Relaxed structures from a DFT study of the 180° domain wall on (11-20) in wurtzite Al0.583Mg0.208Ti0.208N

They can include metastable forms and reference structures, such as a clean host or a free molecule. Learned potentials proposed many of the starting structures, and made any amorphous part.

The alloy with the wall at one place (Al70Mg25N120Ti25), relaxed in r2SCAN+rVV10:
240
Lattice="10.0051 0 0.0056 0 11.1132 -0.0045 0.0133 2.7677 24.1335" pbc="T T T"
N 7.596 3.011 0.812
N 2.728 3.053 0.832
Al 2.212 4.841 0.8
Al 7.23 4.854 0.804
Ti 9.885 8.629 0.841
N 0.294 10.51 0.847
Al 2.246 10.53 0.831
Mg 4.861 3.142 0.874
Mg 9.824 3.058 0.851
N 0.316 5.014 0.866
N 5.344 5.086 0.858
Al 4.735 8.606 0.86
N 7.973 8.734 0.868
N 2.812 8.762 0.873
N 5.443 10.393 0.886
Ti 7.431 10.494 0.851
N 2.865 0.311 2.38
N 0.393 2.029 2.446
Al 7.248 2.143 2.393
Al 2.212 2.155 2.381
N 7.873 5.731 2.409
N 2.839 5.818 2.398
Al 9.771 5.823 2.399
Al 4.759 5.861 2.372
N 0.438 7.642 2.377
Ti 2.387 7.739 2.438
N 5.115 7.717 2.443
Ti 4.788 0.299 2.455
N 7.838 0.313 2.493
Al 9.803 0.342 2.508
Mg 7.207 7.686 2.471
N 5.357 2.057 2.599
N 5.367 4.854 3.88
N 2.821 3.031 4.034
N 7.731 3.037 4.01
Mg 9.835 3.031 4.049
Ti 2.225 4.906 4.038
Ti 7.271 4.918 3.997
Al 4.755 8.662 4.032
N 2.838 8.754 3.983
N 5.344 10.497 4.048
N 0.363 10.594 4.048
Al 2.228 10.561 4.034
Al 4.738 3.064 4.059
N 0.305 5.053 4.055
N 7.731 8.687 4.135
Mg 9.765 8.653 4.093
Al 7.27 10.445 4.075
N 2.882 11.483 5.502
Ti 7.267 2.142 5.626
N 2.717 5.68 5.623
Mg 4.767 5.806 5.63
Al 7.218 7.726 5.592
N 5.307 7.79 5.605
Al 4.721 11.421 5.62
N 7.837 11.408 5.636
Al 9.804 11.432 5.631
Al 2.236 2.117 5.671
N 5.335 2.145 5.657
Al 9.752 5.837 5.695
N 7.801 5.879 5.665
Mg 2.298 7.681 5.678
N 0.351 2.09 5.754
N 0.24 7.631 5.8
N 5.379 10.472 7.099
N 2.819 3.064 7.246
N 7.866 3.103 7.187
N 5.401 4.803 7.216
Al 2.2 4.852 7.227
Al 7.209 4.912 7.226
Ti 4.79 8.645 7.247
N 7.762 8.618 7.239
N 0.168 10.453 7.208
Mg 2.297 10.529 7.243
Al 7.258 10.493 7.221
Al 9.808 3.019 7.262
Al 4.727 3.105 7.266
N 0.274 4.874 7.255
Ti 9.774 8.613 7.273
N 2.937 8.557 7.399
N 0.287 2.071 8.759
Al 2.196 2.094 8.826
N 5.4 2.282 8.832
N 2.669 5.809 8.79
Mg 4.748 5.766 8.833
Ti 7.297 7.651 8.845
N 7.799 11.337 8.839
Ti 7.283 2.165 8.854
N 7.832 5.797 8.851
Al 9.794 5.792 8.851
N 0.283 7.661 8.91
Al 2.263 7.651 8.891
N 5.429 7.756 8.903
Mg 4.731 11.424 8.852
Al 9.801 11.386 8.851
N 2.762 11.519 8.865
N 7.78 3.129 10.335
Ti 2.269 4.911 10.443
Al 7.165 4.857 10.447
N 0.172 10.418 10.431
Al 7.244 10.435 10.416
Mg 2.263 10.457 10.438
N 2.78 3.027 10.474
Mg 9.825 3.017 10.486
Al 4.734 3.058 10.455
N 0.355 5.021 10.457
N 2.856 8.466 10.465
Al 4.708 8.595 10.47
N 7.858 8.583 10.453
Al 9.8 8.619 10.489
N 5.381 10.324 10.512
N 5.309 4.854 10.566
N 5.236 2.024 11.904
N 7.847 5.795 12.013
Al 9.807 5.836 12.03
N 2.809 5.901 11.963
N 5.369 7.641 12.011
Ti 7.283 7.599 12.022
N 0.286 7.663 12.048
Al 2.256 7.655 12.005
N 7.769 11.258 12.009
Ti 4.81 11.37 12.044
Al 9.745 11.355 11.982
N 0.339 1.96 12.12
Al 2.265 2.023 12.104
Mg 7.33 2.145 12.057
Al 4.733 5.8 12.051
N 2.898 11.359 12.183
N 9.881 4.854 13.65
N 9.752 10.319 13.606
Al 0.424 2.943 13.735
Mg 5.332 3.067 13.713
Mg 2.888 4.823 13.744
Al 7.89 4.793 13.698
N 4.939 5.028 13.657
N 7.324 8.54 13.725
Al 0.458 8.628 13.65
N 2.37 8.597 13.702
Al 5.341 8.551 13.72
Ti 7.868 10.446 13.674
N 2.341 2.901 13.756
N 7.393 3.089 13.795
Al 2.976 10.416 13.792
N 4.965 10.369 13.795
Al 5.375 5.772 15.228
N 4.839 7.596 15.199
N 9.827 7.688 15.213
Mg 0.439 11.425 15.232
Al 2.967 2.076 15.319
Al 7.958 2.23 15.298
N 9.776 2.168 15.252
Ti 0.404 5.773 15.28
N 7.394 5.794 15.298
Ti 7.873 7.607 15.324
Al 2.959 7.652 15.258
N 2.481 11.324 15.32
Al 5.395 11.414 15.343
N 7.363 11.424 15.316
N 4.847 2.031 15.392
N 2.268 5.902 15.449
N 4.848 4.832 16.734
N 2.326 8.657 16.832
Mg 0.425 3.022 16.917
N 2.473 3.027 16.906
Al 5.406 3.034 16.856
N 7.346 3.063 16.945
Al 2.982 4.821 16.907
Al 7.91 4.867 16.933
N 9.8 5.051 16.896
Ti 0.369 8.595 16.908
Mg 5.359 8.557 16.912
N 9.738 10.337 16.918
Al 3.047 10.496 16.865
N 4.952 10.525 16.928
Ti 7.843 10.458 16.923
N 7.519 8.52 16.954
N 4.89 2.13 18.495
Al 2.976 2.169 18.475
Al 7.965 2.161 18.506
N 2.344 5.72 18.521
Al 0.438 5.763 18.511
Mg 5.367 5.769 18.461
N 7.467 5.871 18.478
Ti 2.844 7.622 18.527
N 4.616 7.656 18.519
Mg 0.429 11.435 18.504
N 2.505 11.382 18.458
N 7.367 11.398 18.531
Al 5.416 11.453 18.468
N 9.781 2.167 18.63
Al 8.011 7.649 18.602
N 9.97 7.659 18.569
Al 5.424 3.056 20.028
N 9.809 4.843 20.003
N 2.335 3.042 20.086
N 7.33 3.018 20.109
Al 0.428 3.063 20.057
N 4.845 4.751 20.086
Al 3.005 4.854 20.146
Ti 7.898 4.91 20.099
Mg 5.433 8.552 20.145
N 7.503 8.609 20.096
Al 7.964 10.42 20.087
Ti 2.917 10.467 20.053
N 4.835 10.575 20.07
Al 0.404 8.58 20.225
N 2.327 8.599 20.176
N 9.873 10.394 20.199
N 2.34 11.496 21.585
N 7.369 11.459 21.568
N 4.811 13.215 21.63
Al 7.947 13.256 21.649
Mg 0.432 5.818 21.735
N 2.509 5.781 21.708
Mg 5.363 5.844 21.704
N 7.482 5.832 21.7
Al 7.983 7.684 21.738
Ti 0.41 11.41 21.684
Ti 5.45 11.388 21.697
Al 2.892 13.312 21.654
N 9.848 13.27 21.729
Al 3.001 7.606 21.823
N 4.816 7.773 21.85
N 9.846 7.769 21.759
N 7.322 3.041 23.235
N 2.398 3.037 23.287
Ti 5.343 3.033 23.271
Al 0.445 3.107 23.277
N 9.786 4.745 23.294
Al 2.912 4.91 23.319
Al 7.962 4.918 23.295
N 2.334 8.476 23.303
N 7.387 8.479 23.291
Al 0.456 8.554 23.311
Al 5.478 8.611 23.311
Mg 2.848 10.383 23.278
Mg 7.847 10.391 23.269
N 0.06 10.463 23.301
N 5.04 10.523 23.341
N 4.827 4.715 23.356

The alloy with the wall at one place (Al70Mg25N120Ti25), relaxed in r2SCAN+rVV10:
240
Lattice="10.0051 0 -0.0012 0 11.1132 -0.0095 -0.0032 2.7569 24.1304" pbc="T T T"
N 0.177 4.885 0.736
N 0.344 10.325 0.686
N 2.854 2.922 0.817
Al 9.728 2.983 0.834
Mg 2.368 4.816 0.844
N 5.347 5.029 0.829
N 2.845 8.583 0.843
Al 4.746 8.562 0.846
Al 9.816 8.62 0.765
Mg 4.877 3.043 0.853
Al 7.213 4.834 0.864
N 7.832 8.555 0.863
Al 2.254 10.415 0.862
Ti 7.255 10.444 0.855
N 7.77 3.105 0.98
N 5.327 10.365 0.961
Mg 9.83 0.323 2.317
N 0.401 2.201 2.337
Ti 9.817 5.767 2.349
N 5.399 7.607 2.324
N 0.32 7.673 2.299
N 7.73 0.313 2.429
Al 2.236 2.139 2.352
Al 4.734 5.766 2.411
N 7.842 5.795 2.438
Al 2.276 7.637 2.379
N 2.808 11.333 2.432
Al 4.711 0.307 2.482
N 5.346 2.019 2.542
Al 7.203 2.196 2.505
N 2.854 5.896 2.527
Ti 7.251 7.613 2.471
N 5.35 4.808 3.873
Al 4.743 3.031 3.986
Mg 9.802 3.029 4.039
N 2.825 3.057 4.015
Al 2.279 4.888 4.013
N 0.372 5.059 3.988
N 2.585 8.589 4
Mg 4.724 8.586 4.04
Ti 9.911 8.578 4.035
N 0.328 10.333 4.007
Al 2.222 10.469 3.987
N 5.346 10.545 4.042
Ti 7.238 10.488 4.043
N 7.737 3.047 4.094
Al 7.198 4.821 4.054
N 7.883 8.572 4.064
N 5.278 2.135 5.626
Al 7.19 2.149 5.612
Al 2.243 2.184 5.609
Mg 4.804 5.778 5.582
N 7.847 5.848 5.565
Al 9.766 5.784 5.619
N 5.382 7.666 5.621
N 2.832 11.383 5.557
Al 4.771 11.445 5.602
N 7.68 11.399 5.626
Mg 9.753 11.429 5.618
N 0.428 2.146 5.748
N 2.697 5.784 5.652
Ti 2.312 7.622 5.66
Al 7.183 7.649 5.705
N 0.32 7.652 5.726
N 0.278 4.833 7.112
N 7.862 2.985 7.209
N 2.849 3.077 7.232
Al 4.737 3.057 7.16
Al 9.783 3.054 7.167
N 5.47 4.738 7.207
Ti 7.303 4.884 7.237
N 7.824 8.616 7.247
Al 7.227 10.431 7.197
Ti 2.283 10.452 7.181
N 5.318 10.59 7.21
Al 2.166 4.885 7.253
N 2.722 8.601 7.271
Mg 4.831 8.564 7.28
Al 9.728 8.561 7.332
N 0.37 10.376 7.302
N 7.861 11.438 8.685
N 2.824 11.509 8.703
N 5.379 2.12 8.752
Al 7.291 2.123 8.758
Al 2.245 2.215 8.788
N 2.682 5.795 8.807
Mg 4.765 5.856 8.816
Ti 4.764 11.4 8.814
Ti 9.771 11.398 8.815
N 0.336 2.144 8.859
N 7.705 5.817 8.851
Mg 9.812 5.816 8.856
Al 2.19 7.61 8.909
Al 7.207 7.674 8.913
N 0.335 7.784 8.87
N 5.389 7.758 8.99
N 2.862 3.046 10.396
Ti 4.821 3.048 10.398
N 7.787 3.042 10.351
Al 9.752 3.104 10.399
N 0.388 4.743 10.434
N 5.371 4.731 10.447
Al 2.227 4.91 10.415
Al 7.264 4.925 10.442
N 2.805 8.474 10.414
N 7.865 8.486 10.432
Al 4.716 8.601 10.437
Al 9.743 8.569 10.437
Mg 2.407 10.401 10.403
Mg 7.317 10.38 10.389
N 0.184 10.468 10.427
N 5.116 10.512 10.465
N 4.83 2.084 12.144
Al 2.869 2.189 12.103
Ti 7.834 2.157 12.095
N 9.787 2.159 12.128
Mg 0.347 5.815 12.114
N 2.554 5.794 12.077
N 7.437 5.795 12.087
Mg 5.288 5.9 12.119
Al 2.938 7.616 12.054
Al 7.95 7.6 12.067
N 9.855 7.765 12.118
N 4.814 7.851 12.129
Ti 0.373 11.409 12.086
Al 5.395 11.38 12.109
N 2.326 11.526 12.142
N 7.287 11.539 12.079
Al 7.963 4.925 13.635
Al 0.399 8.6 13.626
Al 5.411 8.61 13.646
N 9.984 10.423 13.575
N 2.332 3.081 13.651
Ti 5.36 3.074 13.739
N 9.769 4.797 13.733
Al 2.895 4.908 13.661
N 7.304 8.507 13.669
N 2.321 8.587 13.664
Ti 2.863 10.504 13.699
N 4.873 10.499 13.719
Mg 7.908 10.466 13.7
Al 0.394 3.113 13.752
N 7.29 3.081 13.768
N 4.801 4.83 13.841
N 4.822 7.631 15.175
N 2.449 11.48 15.192
N 4.826 2.144 15.321
Al 7.949 2.122 15.346
Al 2.879 2.196 15.268
N 9.795 2.249 15.31
Mg 0.385 5.821 15.296
N 2.457 5.806 15.29
Al 5.347 5.822 15.324
N 7.305 5.81 15.265
Ti 2.902 7.641 15.28
Ti 7.898 7.717 15.272
N 9.801 7.825 15.272
Mg 0.381 11.424 15.307
Al 5.447 11.427 15.33
N 7.349 11.469 15.408
N 2.281 3.142 16.747
N 7.319 3.038 16.928
Al 0.416 3.085 16.861
Al 5.386 3.066 16.899
Al 2.916 4.891 16.907
N 4.861 4.885 16.907
Ti 7.877 4.897 16.896
N 2.278 8.459 16.894
Al 0.386 8.574 16.923
Mg 5.378 8.606 16.904
N 7.463 8.635 16.911
Mg 2.871 10.442 16.916
Al 7.926 10.471 16.88
N 4.922 10.581 16.893
N 9.737 4.873 17.028
N 9.834 10.385 17.007
N 4.91 13.204 18.368
Al 7.929 2.148 18.515
Mg 2.83 2.179 18.485
N 9.84 2.153 18.469
Al 0.411 5.812 18.534
N 2.295 5.798 18.485
Al 5.324 5.854 18.493
N 7.297 5.888 18.457
Al 2.914 7.603 18.475
N 4.744 7.568 18.458
N 9.843 7.642 18.513
Al 7.949 7.696 18.479
Ti 0.381 11.377 18.536
Ti 5.362 11.42 18.485
N 7.411 11.402 18.502
N 2.212 11.308 18.649
N 9.731 4.866 20.018
N 7.449 2.994 20.127
Al 0.416 3.078 20.106
Mg 5.338 3.058 20.112
N 2.243 3.205 20.103
Al 2.924 4.903 20.093
Ti 7.855 4.887 20.093
N 4.823 5.011 20.056
Al 0.412 8.535 20.109
Mg 5.329 8.544 20.081
N 2.328 8.564 20.053
N 7.44 8.584 20.083
Ti 7.878 10.402 20.095
N 4.788 10.535 20.13
Al 2.874 10.41 20.158
N 9.805 10.407 20.173
Al 5.361 5.825 21.64
N 7.287 5.905 21.596
N 2.45 5.795 21.736
Ti 2.881 7.631 21.734
Al 7.975 7.64 21.679
N 9.832 7.754 21.691
N 2.275 11.212 21.741
Al 5.35 11.342 21.716
Al 0.437 11.369 21.748
N 7.316 11.355 21.691
Mg 2.815 13.195 21.659
Al 7.95 13.216 21.712
N 9.86 13.183 21.701
Mg 0.368 5.763 21.796
N 4.787 7.629 21.846
N 4.878 13.1 21.758
N 4.918 4.784 23.12
N 2.302 8.659 23.234
N 7.211 2.826 23.291
Al 0.499 3.042 23.298
Ti 5.139 2.951 23.283
Al 2.916 4.838 23.342
Mg 7.761 4.834 23.333
N 7.352 8.541 23.266
Al 0.408 8.561 23.256
Al 5.365 8.58 23.332
Al 2.92 10.409 23.277
N 4.901 10.414 23.297
Ti 7.834 10.353 23.281
N 9.759 10.383 23.264
N 2.492 3.019 23.43
N 9.83 4.724 23.397

The alloy with the wall at one place (Al70Mg25N120Ti25), relaxed in r2SCAN+rVV10:
240
Lattice="10.0051 0 0 0 11.1132 0 -0.0061 2.7364 24.1327" pbc="T T T"
N 0.18 4.883 0.735
N 0.347 10.324 0.687
N 2.856 2.919 0.817
Al 9.73 2.981 0.835
Mg 2.37 4.814 0.844
N 5.349 5.027 0.827
N 2.848 8.58 0.844
Al 4.748 8.56 0.845
Al 9.819 8.618 0.766
Mg 4.88 3.041 0.851
Al 7.215 4.832 0.864
N 7.834 8.554 0.863
Al 2.256 10.413 0.864
Ti 7.257 10.443 0.856
N 7.773 3.103 0.981
N 5.329 10.364 0.961
Mg 9.832 0.322 2.319
N 0.403 2.2 2.337
Ti 9.817 5.766 2.348
N 5.4 7.605 2.322
N 0.322 7.671 2.298
N 7.732 0.313 2.43
Al 2.237 2.136 2.353
Al 4.736 5.765 2.408
N 7.843 5.794 2.438
Al 2.276 7.634 2.38
N 2.809 11.331 2.445
Al 4.712 0.306 2.481
N 5.349 2.018 2.54
Al 7.205 2.196 2.506
N 2.855 5.894 2.528
Ti 7.252 7.613 2.471
N 5.352 4.806 3.868
Al 4.745 3.029 3.984
Mg 9.802 3.028 4.041
N 2.825 3.053 4.016
Al 2.279 4.885 4.013
N 0.372 5.059 3.985
N 2.583 8.585 4.002
Mg 4.723 8.587 4.036
Ti 9.91 8.576 4.036
N 0.329 10.331 4.007
Al 2.222 10.467 3.993
N 5.347 10.545 4.041
Ti 7.24 10.489 4.045
N 7.739 3.048 4.097
Al 7.198 4.821 4.056
N 7.882 8.573 4.066
N 5.28 2.134 5.62
Al 7.191 2.149 5.615
Al 2.237 2.176 5.607
Mg 4.804 5.778 5.571
N 7.845 5.85 5.569
Al 9.763 5.783 5.616
N 5.376 7.666 5.616
N 2.83 11.376 5.568
Al 4.77 11.446 5.599
N 7.683 11.4 5.629
Mg 9.758 11.424 5.621
N 0.423 2.143 5.747
N 2.697 5.783 5.655
Ti 2.306 7.62 5.661
Al 7.177 7.65 5.704
N 0.316 7.653 5.726
N 0.287 4.817 7.093
N 7.861 2.987 7.224
Al 9.783 3.043 7.178
N 2.849 3.068 7.231
Al 4.728 3.056 7.151
N 5.466 4.732 7.189
Al 2.167 4.866 7.247
Ti 7.303 4.887 7.249
Ti 2.288 10.447 7.203
Al 7.226 10.435 7.202
N 5.325 10.588 7.197
N 2.713 8.593 7.283
Mg 4.815 8.575 7.268
N 7.81 8.623 7.251
Al 9.708 8.567 7.336
N 0.375 10.375 7.307
N 5.328 2.121 8.725
Al 7.273 2.115 8.746
N 2.862 11.482 8.729
N 7.855 11.454 8.684
N 0.345 2.135 8.833
Al 2.276 2.174 8.774
N 2.627 5.78 8.819
N 7.687 5.825 8.845
Mg 9.894 5.813 8.813
Mg 4.799 5.861 8.76
N 0.287 7.775 8.85
Ti 4.812 11.389 8.813
Ti 9.78 11.414 8.809
Al 2.187 7.598 8.892
Al 7.189 7.653 8.883
N 5.321 7.751 8.957
N 7.297 3.068 10.435
N 2.39 3.03 10.479
Al 0.451 3.096 10.494
Ti 5.309 3.06 10.459
N 4.77 4.74 10.483
N 9.802 4.737 10.486
Al 2.861 4.906 10.472
Al 7.974 4.93 10.501
N 2.293 8.471 10.533
N 7.376 8.495 10.55
Al 0.394 8.568 10.524
Al 5.468 8.608 10.548
Mg 2.858 10.362 10.501
Mg 7.757 10.42 10.487
N 5.043 10.509 10.503
N 9.987 10.473 10.457
Al 2.954 7.631 12.026
N 4.8 2.088 12.119
Al 2.878 2.193 12.088
Ti 7.899 2.192 12.08
N 9.856 2.153 12.104
Mg 0.404 5.809 12.074
N 2.516 5.801 12.091
N 7.434 5.791 12.081
Mg 5.374 5.892 12.066
Al 7.958 7.615 12.051
N 9.815 7.777 12.099
N 4.795 7.856 12.099
Ti 0.419 11.391 12.078
Al 5.43 11.392 12.106
N 2.362 11.5 12.148
N 7.311 11.586 12.11
Al 7.984 4.93 13.629
Al 0.396 8.591 13.625
Al 5.407 8.602 13.645
N 9.999 10.42 13.575
N 2.356 3.076 13.662
Ti 5.362 3.068 13.727
N 9.795 4.8 13.719
Al 2.909 4.905 13.665
N 7.301 8.505 13.678
N 2.325 8.575 13.67
Ti 2.88 10.494 13.716
N 4.893 10.498 13.717
Mg 7.92 10.468 13.713
Al 0.421 3.114 13.763
N 7.306 3.074 13.752
N 4.822 4.83 13.818
N 4.827 7.623 15.169
N 2.46 11.479 15.201
N 4.841 2.143 15.317
Al 7.958 2.12 15.341
Al 2.893 2.192 15.272
N 9.805 2.247 15.309
Mg 0.395 5.817 15.292
N 2.468 5.797 15.292
Al 5.357 5.814 15.313
N 7.316 5.801 15.26
Ti 2.907 7.634 15.281
Ti 7.899 7.711 15.272
N 9.804 7.819 15.27
Mg 0.393 11.421 15.306
Al 5.459 11.423 15.331
N 7.359 11.468 15.415
N 2.291 3.137 16.752
N 7.329 3.035 16.925
Al 0.425 3.081 16.863
Al 5.397 3.064 16.897
Al 2.925 4.885 16.908
N 4.87 4.882 16.901
Ti 7.885 4.893 16.894
N 2.283 8.454 16.894
Al 0.392 8.57 16.921
Mg 5.384 8.601 16.901
N 7.469 8.631 16.912
Mg 2.878 10.437 16.921
Al 7.934 10.467 16.883
N 4.93 10.577 16.894
N 9.747 4.87 17.027
N 9.842 10.381 17.008
N 4.919 2.088 18.376
Al 7.936 2.145 18.513
N 9.846 2.149 18.469
Mg 2.838 2.174 18.487
Al 0.418 5.809 18.532
N 2.302 5.794 18.485
Al 5.331 5.851 18.49
N 7.303 5.885 18.455
Al 2.92 7.599 18.474
N 4.75 7.565 18.455
N 9.849 7.638 18.513
Al 7.955 7.692 18.479
Ti 0.387 11.374 18.537
Ti 5.37 11.416 18.485
N 7.418 11.398 18.504
N 2.218 11.305 18.651
N 9.736 4.863 20.018
N 7.455 2.991 20.126
Al 0.422 3.075 20.106
Mg 5.345 3.056 20.111
N 2.249 3.201 20.104
Al 2.93 4.9 20.093
Ti 7.86 4.884 20.092
N 4.829 5.008 20.054
Al 0.417 8.532 20.108
Mg 5.334 8.541 20.079
N 2.333 8.561 20.052
N 7.446 8.58 20.083
Ti 7.884 10.399 20.096
N 4.793 10.532 20.129
Al 2.88 10.407 20.159
N 9.811 10.404 20.175
Al 5.366 5.823 21.638
N 7.292 5.902 21.595
N 2.454 5.792 21.736
Ti 2.885 7.628 21.734
Al 7.979 7.637 21.679
N 9.837 7.752 21.691
N 2.279 11.209 21.742
Al 5.354 11.34 21.715
Al 0.441 11.366 21.748
N 7.321 11.353 21.691
Mg 2.819 13.192 21.66
Al 7.955 13.214 21.712
N 9.865 13.181 21.702
Mg 0.373 5.76 21.795
N 4.791 7.627 21.844
N 4.883 13.098 21.757
N 4.921 4.783 23.118
N 2.306 8.656 23.234
N 7.215 2.825 23.291
Ti 5.142 2.949 23.282
Al 0.502 3.04 23.299
Al 2.92 4.835 23.342
Mg 7.764 4.832 23.334
N 7.355 8.539 23.265
Al 0.411 8.559 23.255
Al 5.369 8.578 23.331
Al 2.923 10.406 23.277
N 4.904 10.412 23.296
Ti 7.837 10.351 23.281
N 9.763 10.381 23.265
N 2.497 3.016 23.431
N 9.833 4.721 23.398

The alloy with the wall at one place (Al70Mg25N120Ti25), relaxed in r2SCAN+rVV10:
240
Lattice="10.0051 0 0 0 11.1132 0 -0.0061 2.7364 24.1327" pbc="T T T"
N 0.186 4.883 0.74
N 0.353 10.324 0.691
N 2.862 2.921 0.823
Al 9.736 2.981 0.839
Mg 2.377 4.815 0.849
N 5.355 5.027 0.834
N 2.854 8.582 0.85
Al 9.825 8.619 0.771
Mg 4.885 3.041 0.858
Al 7.221 4.832 0.868
Al 4.754 8.56 0.852
N 7.84 8.555 0.87
Al 2.263 10.414 0.868
Ti 7.262 10.444 0.861
N 7.778 3.103 0.985
N 5.334 10.364 0.968
Mg 9.839 0.322 2.323
N 0.41 2.2 2.341
N 5.408 7.605 2.33
N 0.33 7.672 2.304
N 7.738 0.312 2.435
Al 2.245 2.138 2.358
Al 4.743 5.765 2.415
N 7.851 5.794 2.442
Ti 9.826 5.767 2.353
Al 2.285 7.635 2.386
N 2.817 11.332 2.448
Al 4.719 0.306 2.488
N 5.355 2.018 2.549
Al 7.211 2.195 2.51
N 2.863 5.895 2.533
Ti 7.26 7.613 2.478
N 5.36 4.807 3.877
Al 4.753 3.03 3.994
Mg 9.811 3.029 4.044
N 2.835 3.055 4.022
Al 2.29 4.886 4.018
N 0.383 5.058 3.99
N 2.596 8.587 4.007
Mg 4.736 8.585 4.047
Ti 9.922 8.576 4.042
N 0.339 10.331 4.009
Al 2.232 10.467 3.994
N 5.356 10.544 4.049
Ti 7.248 10.487 4.049
N 7.746 3.045 4.1
Al 7.208 4.82 4.057
N 7.894 8.572 4.072
N 5.287 2.133 5.635
Al 7.199 2.146 5.619
Al 2.252 2.182 5.616
Mg 4.815 5.779 5.584
N 7.859 5.847 5.568
Al 9.778 5.782 5.621
N 5.396 7.667 5.628
N 2.842 11.381 5.566
Al 4.78 11.444 5.608
N 7.69 11.396 5.634
Mg 9.765 11.428 5.62
N 0.438 2.145 5.749
N 2.709 5.783 5.659
Ti 2.324 7.621 5.667
Al 7.197 7.648 5.712
N 0.333 7.65 5.731
N 0.29 4.828 7.109
N 7.87 2.981 7.217
Al 9.793 3.048 7.174
N 2.859 3.073 7.243
Al 4.748 3.055 7.171
N 5.48 4.735 7.206
Ti 7.313 4.881 7.237
Al 7.238 10.431 7.207
Ti 2.297 10.451 7.191
N 5.328 10.591 7.217
Al 2.177 4.881 7.261
N 2.739 8.599 7.281
Mg 4.848 8.563 7.288
N 7.841 8.616 7.258
Al 9.747 8.562 7.339
N 0.383 10.375 7.298
N 7.86 11.43 8.704
N 2.833 11.495 8.726
N 5.382 2.126 8.775
Al 7.306 2.121 8.768
Al 2.248 2.204 8.793
N 2.688 5.792 8.818
N 7.713 5.814 8.849
Mg 9.826 5.815 8.84
Mg 4.777 5.851 8.807
Ti 4.77 11.393 8.821
Ti 9.775 11.394 8.809
N 0.342 2.141 8.851
Al 2.217 7.615 8.912
Al 7.233 7.673 8.913
N 0.355 7.788 8.877
N 5.411 7.755 8.996
N 2.835 3.032 10.436
Ti 4.786 3.03 10.421
N 7.841 3.044 10.367
Al 9.783 3.088 10.428
N 5.378 4.705 10.441
N 0.378 4.756 10.433
Al 2.205 4.928 10.443
Al 7.256 4.918 10.439
N 2.858 8.46 10.447
Mg 2.328 10.391 10.45
Mg 7.275 10.366 10.423
N 0.216 10.453 10.405
N 7.901 8.46 10.479
Al 9.746 8.535 10.466
Al 4.723 8.568 10.464
N 5.166 10.498 10.463
N 5.405 2.037 12.037
Al 2.221 2.179 12.032
Ti 7.391 2.152 12.026
N 2.74 5.796 12.043
Mg 9.827 5.825 12.014
Mg 4.878 5.896 12.031
Al 2.249 7.593 11.968
Al 7.211 7.62 11.987
N 0.371 7.771 12.026
N 5.336 7.855 12.044
Al 4.733 11.368 12.049
Ti 9.832 11.39 12.031
N 7.899 11.513 12.028
N 0.272 2.166 12.057
N 7.591 5.782 12.054
N 2.816 11.531 12.111
Al 0.415 8.611 13.646
N 0.043 10.423 13.595
N 2.386 3.089 13.667
Ti 5.305 3.069 13.75
N 9.736 4.784 13.729
Al 2.882 4.91 13.661
Al 7.914 4.899 13.66
N 7.345 8.521 13.719
N 2.383 8.584 13.684
Al 5.403 8.637 13.68
Ti 2.815 10.511 13.737
N 4.871 10.486 13.741
Al 0.403 3.124 13.766
N 7.261 3.065 13.781
N 4.816 4.833 13.831
Mg 7.892 10.448 13.776
N 4.831 7.623 15.171
N 2.432 11.504 15.228
N 4.823 2.138 15.334
Al 7.942 2.125 15.345
Al 2.878 2.201 15.28
N 9.788 2.255 15.309
Mg 0.388 5.811 15.274
N 2.455 5.798 15.284
Al 5.35 5.819 15.32
N 7.296 5.799 15.27
Ti 2.913 7.637 15.279
Ti 7.919 7.702 15.28
N 9.825 7.814 15.268
Mg 0.381 11.436 15.318
Al 5.439 11.421 15.336
N 7.339 11.476 15.43
N 2.277 3.148 16.757
N 7.32 3.037 16.935
Al 0.413 3.087 16.865
Al 5.387 3.067 16.909
Al 2.914 4.893 16.907
N 4.859 4.885 16.906
Ti 7.878 4.894 16.901
N 2.286 8.46 16.896
Al 0.397 8.572 16.924
Mg 5.386 8.602 16.905
N 7.474 8.632 16.915
Mg 2.87 10.443 16.929
Al 7.926 10.469 16.894
N 4.923 10.576 16.903
N 9.74 4.877 17.026
N 9.835 10.384 17.015
N 4.91 2.09 18.385
Al 7.931 2.147 18.52
Mg 2.829 2.179 18.489
N 9.841 2.153 18.473
Al 0.416 5.812 18.533
N 2.3 5.8 18.488
Al 5.327 5.853 18.495
N 7.3 5.887 18.461
Al 2.92 7.604 18.476
N 4.75 7.567 18.46
N 9.849 7.642 18.517
Al 7.955 7.695 18.483
Ti 0.383 11.377 18.543
Ti 5.363 11.418 18.493
N 7.412 11.401 18.512
N 2.214 11.309 18.661
N 9.735 4.865 20.02
N 7.453 2.993 20.133
Al 0.42 3.078 20.109
Mg 5.342 3.058 20.118
N 2.247 3.205 20.109
Al 2.928 4.904 20.095
Ti 7.859 4.886 20.096
N 4.828 5.01 20.059
Al 0.418 8.534 20.112
Mg 5.334 8.542 20.084
N 2.333 8.564 20.057
N 7.446 8.581 20.088
Ti 7.882 10.4 20.103
N 4.792 10.533 20.138
Al 2.879 10.409 20.166
N 9.809 10.406 20.181
Al 5.367 5.824 21.644
N 7.293 5.904 21.6
N 2.456 5.794 21.741
Ti 2.887 7.63 21.738
Al 7.981 7.638 21.683
N 9.839 7.753 21.696
N 2.28 11.212 21.749
Al 5.356 11.34 21.723
N 7.322 11.353 21.698
Mg 2.82 13.194 21.663
Al 7.955 13.215 21.718
N 9.866 13.182 21.707
Mg 0.374 5.761 21.798
N 4.793 7.628 21.85
Al 0.442 11.368 21.753
N 4.884 13.098 21.764
N 4.925 4.784 23.124
N 2.309 8.658 23.239
N 7.217 2.825 23.297
Ti 5.143 2.95 23.289
Al 0.507 3.041 23.303
Al 2.923 4.837 23.347
Mg 7.768 4.832 23.338
N 7.359 8.539 23.27
Al 0.415 8.56 23.26
Al 5.372 8.578 23.336
Al 2.926 10.408 23.283
N 4.907 10.412 23.303
Ti 7.841 10.352 23.287
N 9.766 10.382 23.271
N 2.503 3.018 23.436
N 9.837 4.722 23.402
